Relaxed crystal structures

Bi14CrO24 (P1), relaxed in HSE06:
{"group": "P1", "cell": {"a": 8.806, "b": 8.814, "c": 10.572, "alpha": 65.76, "beta": 65.69, "gamma": 89.78}, "sites": [["Bi", "1a", 0, 0, 0], ["Bi", "1a", 0.0324, 0.495, 0.6586], ["Bi", "1a", 0.1157, 0.9277, 0.3564], ["Bi", "1a", 0.205, 0.4076, 0.9958], ["Bi", "1a", 0.2489, 0.8364, 0.6581], ["Bi", "1a", 0.3389, 0.3406, 0.3207], ["Bi", "1a", 0.406, 0.7998, 0.0031], ["Bi", "1a", 0.542, 0.7494, 0.3153], ["Bi", "1a", 0.6044, 0.2065, 0.999], ["Bi", "1a", 0.6848, 0.707, 0.6657], ["Bi", "1a", 0.7449, 0.1424, 0.3194], ["Bi", "1a", 0.8215, 0.6217, 0.9692], ["Bi", "1a", 0.9013, 0.052, 0.6652], ["Bi", "1a", 0.9471, 0.5499, 0.3141], ["Cr", "1a", 0.4901, 0.2983, 0.6364], ["O", "1a", 0.0088, 0.8737, 0.8174], ["O", "1a", 0.0766, 0.5831, 0.8121], ["O", "1a", 0.0937, 0.398, 0.4156], ["O", "1a", 0.1421, 0.7631, 0.1671], ["O", "1a", 0.1612, 0.0293, 0.5078], ["O", "1a", 0.2272, 0.7343, 0.5063], ["O", "1a", 0.2901, 0.2217, 0.7054], ["O", "1a", 0.2947, 0.278, 0.1667], ["O", "1a", 0.358, 0.6473, 0.9034], ["O", "1a", 0.4807, 0.9439, 0.1594], ["O", "1a", 0.4663, 0.6028, 0.1567], ["O", "1a", 0.5092, 0.4455, 0.689], ["O", "1a", 0.5746, 0.382, 0.4475], ["O", "1a", 0.5912, 0.9014, 0.4144], ["O", "1a", 0.5883, 0.1485, 0.6982], ["O", "1a", 0.6489, 0.2678, 0.1517], ["O", "1a", 0.7138, 0.8107, 0.8207], ["O", "1a", 0.7788, 0.5157, 0.8144], ["O", "1a", 0.8025, 0.7852, 0.1479], ["O", "1a", 0.8505, 0.1524, 0.9034], ["O", "1a", 0.8674, 0.9672, 0.5074], ["O", "1a", 0.9303, 0.6713, 0.5067], ["O", "1a", 0.9593, 0.0904, 0.1726], ["O", "1a", 0.9907, 0.4591, 0.143]]}

Bi6NpO12 (R-3), relaxed in HSE06:
{"group": "R-3", "cell": {"a": 10.663, "c": 9.568}, "sites": [["Bi", "18f", 0.0443, 0.2296, 0.6593], ["Np", "3a", 0, 0, 0], ["O", "18f", 0.0386, 0.1736, 0.878], ["O", "18f", 0.0372, 0.1921, 0.3833]]}

BiMn2O5 (Pbam), relaxed in HSE06:
{"group": "Pbam", "cell": {"a": 7.607, "b": 8.51, "c": 5.731}, "sites": [["Bi", "4g", 0.1633, 0.3356, 0], ["Mn", "4e", 0, 0, 0.2604], ["Mn", "4h", 0.0923, 0.6493, 0.5], ["O", "4f", 0, 0.5, 0.2861], ["O", "4g", 0.1517, 0.0552, 0], ["O", "4h", 0.1414, 0.0736, 0.5], ["O", "8i", 0.1127, 0.8015, 0.2543]]}
